Relaxed structures: Fm-3m Cu(110) on Ia-3 Lu2O3(110)

8 cells of Cu(110) on 1 of Lu2O3(110), with [1-12] along [1-1-1]; the film is strained by +1.4% and +1.4% in the plane and −0.8% along its normal. The learned potential PET-MAD placed the film on the substrate, for up to three pairs of terminations. DFT then relaxed up to 6 Å on each side of the interface, with the rest of the substrate held and the rest of the film rigid, and the same atoms of each slab alone.

The interface (Cu80Lu40O60), relaxed in r2SCAN+rVV10:
180
Lattice="8.8676 0 0 -2.9559 8.3605 0 0 0 43.2" pbc="T T F"
O 0.826 4.126 6.798
O 3.718 2.289 6.881
Lu 4.181 0.213 7.028
O 6.438 5.718 7.02
O 2.374 6.754 7.039
Lu 1.488 2.146 7.202
Lu 4.46 6.322 7.239
O 2.187 0.006 7.421
O 8.203 1.874 7.389
Lu -1.201 4.028 7.38
Lu 1.667 5.172 8.47
O 5.077 0.771 8.809
O 3.911 5.049 8.781
Lu -1.661 7.018 8.799
O 5.08 7.588 8.751
Lu 4.254 2.891 8.884
O 6.369 3.281 9.047
O -0.438 5.22 9.036
Lu 7.225 1.225 9.144
O 1.996 2.998 9.079
O -0.718 8.261 10.4
O 1.968 6.208 10.478
Lu 4.228 6.411 10.527
O -0.435 2.232 10.672
Lu -1.466 4.191 10.743
O 6.359 6.129 10.819
Lu 1.472 8.357 10.759
Lu 1.685 1.959 10.971
O 3.935 2.155 10.978
O 6.63 0.071 11.084
Lu -1.282 7.177 12.329
O 6.361 3.132 12.406
O 3.927 5.407 12.414
O -0.449 5.082 12.491
Lu 7.586 1.322 12.57
O 1.985 3.361 12.649
Lu 1.674 5.503 12.57
O 0.832 0.77 12.733
O 0.832 7.595 12.726
Lu 4.238 3.274 12.81
Lu 7.194 4.319 14.14
O -2.252 6.504 14.145
O 3.788 8.356 14.06
O 3.659 1.77 14.295
Lu 1.478 2.09 14.38
Lu 4.434 6.27 14.38
O -0.704 2.41 14.465
O 2.252 6.037 14.615
Lu 1.674 8.222 14.62
O 5.079 4.185 14.7
Lu 7.586 0.906 15.95
O 2.123 3.41 16.026
O -0.832 4.946 16.034
O 0.971 0.819 16.111
Lu 4.238 2.858 16.19
Lu -1.674 7.038 16.19
O 4.941 7.134 16.346
O 0.449 7.459 16.269
O 5.463 1.048 16.354
Lu 1.282 5.364 16.43
O 5.208 4.094 17.68
O 7.896 2.046 17.765
Lu 1.282 2.229 17.76
O 2.507 6.411 17.915
Lu 4.434 0 18
Lu -1.478 4.18 18
O 3.405 1.95 18.085
Lu 4.63 6.132 18.24
O -1.985 6.315 18.235
O 0.703 4.267 18.32
O 0.972 1.207 19.635
Lu 4.642 2.995 19.563
O 5.467 0.895 19.731
O 0.444 7.317 19.653
Lu 7.585 1.316 19.791
Lu 1.685 5.508 19.804
O 4.938 7.535 19.892
O 6.756 3.423 19.964
O 3.789 4.944 19.968
Lu -1.69 7.45 20.034
O 0.859 4.18 21.309
Lu 4.243 0.121 21.393
O 3.664 2.294 21.352
O 6.6 5.971 21.544
Lu 1.485 2.092 21.596
Lu 4.407 6.244 21.671
O 2.247 6.583 21.694
O 8.184 1.857 21.816
Lu -1.282 4.057 21.877
O 2.121 0.008 21.963
Lu 1.668 5.058 23.157
O 5.093 7.581 23.247
O 5.103 0.782 23.271
O 3.854 4.934 23.275
Lu -1.695 7.076 23.344
Lu 4.223 2.838 23.369
O 6.368 3.204 23.381
Lu 7.162 1.138 23.518
O 1.999 2.93 23.483
O -0.428 5.38 23.454
Cu 4.978 0.829 25.333
Cu 3.717 5.139 25.294
Cu 5.054 7.294 25.314
Cu 2.053 2.972 25.401
Cu 6.506 3.17 25.372
Cu -0.744 5.122 25.375
Cu 0.611 0.963 25.487
Cu 0.656 7.18 25.471
Cu 2.835 0.914 26.538
Cu 7.228 1.007 26.493
Cu 4.313 3.002 26.507
Cu 1.468 5.106 26.506
Cu 5.85 5.209 26.531
Cu -1.578 7.231 26.481
Cu 2.882 7.181 26.504
Cu -0.14 3.041 26.55
Cu 5.071 0.935 27.764
Cu 2.108 3.026 27.79
Cu 6.521 3.073 27.785
Cu -0.816 5.134 27.775
Cu 3.638 5.112 27.753
Cu 0.65 7.202 27.842
Cu 5.063 7.253 27.758
Cu 0.626 0.962 27.859
Cu 2.862 0.947 29.025
Cu 7.276 0.969 29.013
Cu 4.33 3.037 29.022
Cu -0.111 3.051 29.034
Cu 1.398 5.12 29.016
Cu 5.818 5.148 29.024
Cu -1.581 7.222 29.007
Cu 2.869 7.214 29.013
Cu 5.074 0.951 30.236
Cu 2.118 3.041 30.247
Cu 6.547 3.052 30.246
Cu -0.833 5.138 30.239
Cu 3.601 5.134 30.233
Cu 5.074 7.23 30.232
Cu 0.637 0.953 30.265
Cu 0.646 7.219 30.258
Cu 2.858 0.955 31.491
Cu 7.292 0.955 31.491
Cu -0.098 3.045 31.491
Cu 4.336 3.045 31.491
Cu 1.38 5.135 31.491
Cu 5.814 5.135 31.491
Cu -1.576 7.225 31.491
Cu 2.858 7.225 31.491
Cu 0.642 0.956 32.717
Cu 5.075 0.956 32.717
Cu 2.119 3.046 32.717
Cu 6.553 3.046 32.717
Cu -0.836 5.136 32.717
Cu 3.598 5.136 32.717
Cu 0.642 7.226 32.717
Cu 5.075 7.226 32.717
Cu 2.86 0.959 33.937
Cu 7.294 0.959 33.937
Cu -0.096 3.049 33.937
Cu 4.338 3.049 33.937
Cu 1.382 5.139 33.937
Cu 5.816 5.139 33.937
Cu -1.574 7.229 33.937
Cu 2.86 7.229 33.937
Cu 0.641 0.956 35.232
Cu 5.075 0.956 35.232
Cu 2.119 3.046 35.232
Cu 6.553 3.046 35.232
Cu -0.837 5.136 35.232
Cu 3.597 5.136 35.232
Cu 0.641 7.226 35.232
Cu 5.075 7.226 35.232
Cu 2.857 0.955 36.341
Cu 7.291 0.955 36.341
Cu -0.099 3.045 36.341
Cu 4.335 3.045 36.341
Cu 1.379 5.135 36.341
Cu 5.813 5.135 36.341
Cu -1.577 7.225 36.341
Cu 2.857 7.225 36.341

The strained slab of Fm-3m Cu(110) alone (Cu80), relaxed in r2SCAN+rVV10:
80
Lattice="8.8676 0 0 -2.9559 8.3605 0 0 0 24" pbc="T T F"
Cu 0.646 0.959 6.532
Cu 5.08 0.959 6.532
Cu 2.124 3.049 6.532
Cu 6.558 3.049 6.532
Cu -0.832 5.139 6.532
Cu 3.602 5.139 6.532
Cu 0.646 7.23 6.532
Cu 5.08 7.23 6.532
Cu 2.864 0.959 7.64
Cu 7.297 0.959 7.64
Cu -0.092 3.049 7.64
Cu 4.342 3.049 7.64
Cu 1.386 5.139 7.64
Cu 5.819 5.139 7.64
Cu -1.57 7.23 7.64
Cu 2.864 7.23 7.64
Cu 0.647 0.959 8.935
Cu 5.08 0.959 8.935
Cu 2.125 3.049 8.935
Cu 6.558 3.049 8.935
Cu -0.831 5.14 8.935
Cu 3.602 5.14 8.935
Cu 0.647 7.23 8.935
Cu 5.081 7.23 8.935
Cu 2.863 0.958 10.15
Cu 7.297 0.958 10.15
Cu -0.093 3.048 10.15
Cu 4.341 3.048 10.15
Cu 1.385 5.138 10.15
Cu 5.819 5.138 10.15
Cu -1.571 7.228 10.15
Cu 2.863 7.228 10.15
Cu 0.646 0.958 11.383
Cu 5.08 0.958 11.383
Cu 2.124 3.048 11.383
Cu 6.558 3.048 11.383
Cu -0.832 5.138 11.383
Cu 3.602 5.138 11.383
Cu 0.646 7.228 11.383
Cu 5.08 7.228 11.383
Cu 2.862 0.957 12.618
Cu 7.296 0.957 12.618
Cu -0.093 3.047 12.618
Cu 4.34 3.047 12.618
Cu 1.385 5.137 12.618
Cu 5.818 5.137 12.618
Cu -1.571 7.227 12.618
Cu 2.862 7.227 12.618
Cu 0.646 0.958 13.843
Cu 5.08 0.958 13.843
Cu 2.124 3.048 13.843
Cu 6.558 3.048 13.843
Cu -0.832 5.138 13.843
Cu 3.602 5.138 13.843
Cu 0.646 7.228 13.843
Cu 5.08 7.228 13.843
Cu 2.865 0.961 15.064
Cu 7.299 0.961 15.064
Cu -0.091 3.051 15.064
Cu 4.343 3.051 15.064
Cu 1.387 5.141 15.064
Cu 5.821 5.141 15.064
Cu -1.569 7.231 15.064
Cu 2.865 7.231 15.064
Cu 0.646 0.958 16.359
Cu 5.08 0.958 16.359
Cu 2.124 3.048 16.359
Cu 6.558 3.048 16.359
Cu -0.832 5.138 16.359
Cu 3.602 5.138 16.359
Cu 0.646 7.228 16.359
Cu 5.08 7.228 16.359
Cu 2.862 0.957 17.468
Cu 7.295 0.957 17.468
Cu -0.094 3.047 17.468
Cu 4.34 3.047 17.468
Cu 1.384 5.137 17.468
Cu 5.817 5.137 17.468
Cu -1.572 7.227 17.468
Cu 2.862 7.227 17.468

The interface (Cu80Lu40O60), relaxed in r2SCAN+rVV10:
180
Lattice="8.8676 0 0 -2.9559 8.3605 0 0 0 43.2" pbc="T T F"
O 4.967 0.748 6.867
Lu 1.667 4.94 6.94
O 3.803 4.956 6.945
O 5.231 7.742 6.868
O -0.438 5.33 7.035
Lu 4.214 2.812 7.132
O 1.951 2.932 7.209
Lu -1.708 7.018 7.152
Lu 7.052 1.133 7.312
O 6.278 3.157 7.259
Lu 4.241 6.384 8.446
O -0.742 8.266 8.477
O 1.949 6.173 8.607
Lu -1.437 4.136 8.697
O -0.464 2.188 8.762
Lu 1.444 8.334 8.78
O 6.373 6.112 8.875
O 6.568 0.085 9.137
Lu 1.635 1.945 9.078
O 3.904 2.103 9.122
Lu -1.287 7.152 10.439
O 6.369 3.146 10.487
O 3.954 5.439 10.46
O -0.446 5.077 10.581
Lu 7.564 1.327 10.65
O 1.973 3.367 10.74
Lu 1.678 5.506 10.672
O 0.82 0.745 10.837
O 0.807 7.6 10.823
Lu 4.249 3.291 10.888
Lu 7.194 4.319 12.241
O -2.252 6.504 12.246
O 3.788 8.356 12.161
O 3.659 1.77 12.396
Lu 1.478 2.09 12.481
Lu 4.434 6.27 12.481
O -0.704 2.41 12.566
O 2.252 6.037 12.716
Lu 1.674 8.222 12.721
O 5.079 4.185 12.801
Lu 7.586 0.906 14.051
O 2.123 3.41 14.127
O -0.832 4.946 14.136
O 0.971 0.819 14.212
Lu 4.238 2.858 14.291
Lu -1.674 7.038 14.291
O 4.941 7.134 14.447
O 0.449 7.459 14.37
O 5.463 1.048 14.455
Lu 1.282 5.364 14.532
O 5.208 4.094 15.782
O 7.896 2.046 15.867
Lu 1.282 2.229 15.861
O 2.507 6.411 16.017
Lu 4.434 0 16.102
Lu -1.478 4.18 16.102
O 3.405 1.95 16.186
Lu 4.63 6.132 16.342
O -1.985 6.315 16.337
O 0.703 4.267 16.421
Lu 4.63 2.997 17.672
O 0.449 7.312 17.748
O 5.463 0.901 17.833
O 0.971 1.226 17.756
Lu 7.586 1.322 17.912
Lu 1.674 5.503 17.912
O 4.941 7.541 17.991
O 6.744 3.414 18.068
O 3.788 4.951 18.076
Lu -1.674 7.454 18.152
O 0.826 4.187 19.401
Lu 4.222 0.142 19.472
O 3.651 2.322 19.467
Lu 1.474 2.093 19.704
O 6.622 5.955 19.656
Lu 4.439 6.272 19.716
O 2.254 6.601 19.797
O 8.164 1.856 19.948
Lu -1.273 4.043 19.948
O 2.111 0.005 20.071
Lu 1.69 5.112 21.302
O 5.045 0.778 21.356
O 3.91 5.01 21.424
O 5.071 7.563 21.388
Lu 4.248 2.884 21.513
O 1.987 2.974 21.639
O 6.39 3.273 21.629
Lu -1.684 7.034 21.605
O -0.438 5.219 21.706
Lu 7.182 1.166 21.781
O 2.002 6.266 23.09
Lu 4.219 6.422 23.074
O -0.775 8.314 23.112
O -0.437 2.198 23.197
Lu 4.412 0.003 23.279
Lu -1.404 4.161 23.259
O 6.277 5.919 23.296
O 6.553 0.064 23.513
Lu 1.673 1.979 23.459
O 3.876 2.149 23.464
Cu 2.008 6.001 25.126
Cu 8.091 1.932 25.226
Cu -0.846 8.103 25.227
Cu 6.454 6.099 25.262
Cu 3.725 1.941 25.397
Cu 0.652 3.986 25.433
Cu 5.061 4.01 25.374
Cu 3.613 8.241 25.401
Cu 1.435 1.873 26.446
Cu 2.844 4.003 26.446
Cu 7.281 4 26.408
Cu -0.153 6.062 26.419
Cu 4.249 6.092 26.41
Cu 1.366 8.138 26.434
Cu 5.881 1.94 26.514
Cu 5.828 8.182 26.455
Cu 3.615 1.89 27.75
Cu 8.059 1.891 27.686
Cu 2.077 6.076 27.652
Cu 6.519 6.083 27.685
Cu -0.837 8.153 27.685
Cu 0.628 3.976 27.796
Cu 5.055 3.995 27.757
Cu 3.589 8.165 27.755
Cu 2.844 3.987 28.947
Cu 7.276 3.984 28.935
Cu -0.119 6.075 28.933
Cu 4.311 6.077 28.939
Cu 1.386 1.881 28.95
Cu 5.821 1.893 28.972
Cu 1.372 8.156 28.952
Cu 5.812 8.164 28.954
Cu 3.592 1.89 30.186
Cu 8.028 1.893 30.163
Cu 0.629 3.983 30.197
Cu 5.064 3.986 30.183
Cu 2.106 6.074 30.152
Cu 6.538 6.072 30.16
Cu -0.843 8.158 30.162
Cu 3.592 8.161 30.188
Cu 1.372 1.892 31.42
Cu 5.806 1.892 31.42
Cu 2.85 3.982 31.42
Cu 7.284 3.982 31.42
Cu -0.106 6.072 31.42
Cu 4.328 6.072 31.42
Cu 1.372 8.162 31.42
Cu 5.806 8.162 31.42
Cu 3.59 1.893 32.645
Cu 8.023 1.893 32.645
Cu 0.634 3.983 32.645
Cu 5.067 3.983 32.645
Cu 2.112 6.073 32.645
Cu 6.545 6.073 32.645
Cu -0.844 8.163 32.645
Cu 3.589 8.163 32.645
Cu 1.374 1.896 33.866
Cu 5.808 1.896 33.866
Cu 2.852 3.986 33.866
Cu 7.286 3.986 33.866
Cu -0.104 6.076 33.866
Cu 4.33 6.076 33.866
Cu 1.374 8.166 33.866
Cu 5.808 8.166 33.866
Cu 3.589 1.893 35.161
Cu 8.023 1.893 35.161
Cu 0.634 3.983 35.161
Cu 5.067 3.983 35.161
Cu 2.111 6.073 35.161
Cu 6.545 6.073 35.161
Cu -0.845 8.163 35.161
Cu 3.589 8.163 35.161
Cu 1.371 1.892 36.27
Cu 5.805 1.892 36.27
Cu 2.849 3.982 36.27
Cu 7.283 3.982 36.27
Cu -0.107 6.072 36.27
Cu 4.327 6.072 36.27
Cu 1.371 8.162 36.27
Cu 5.805 8.162 36.27
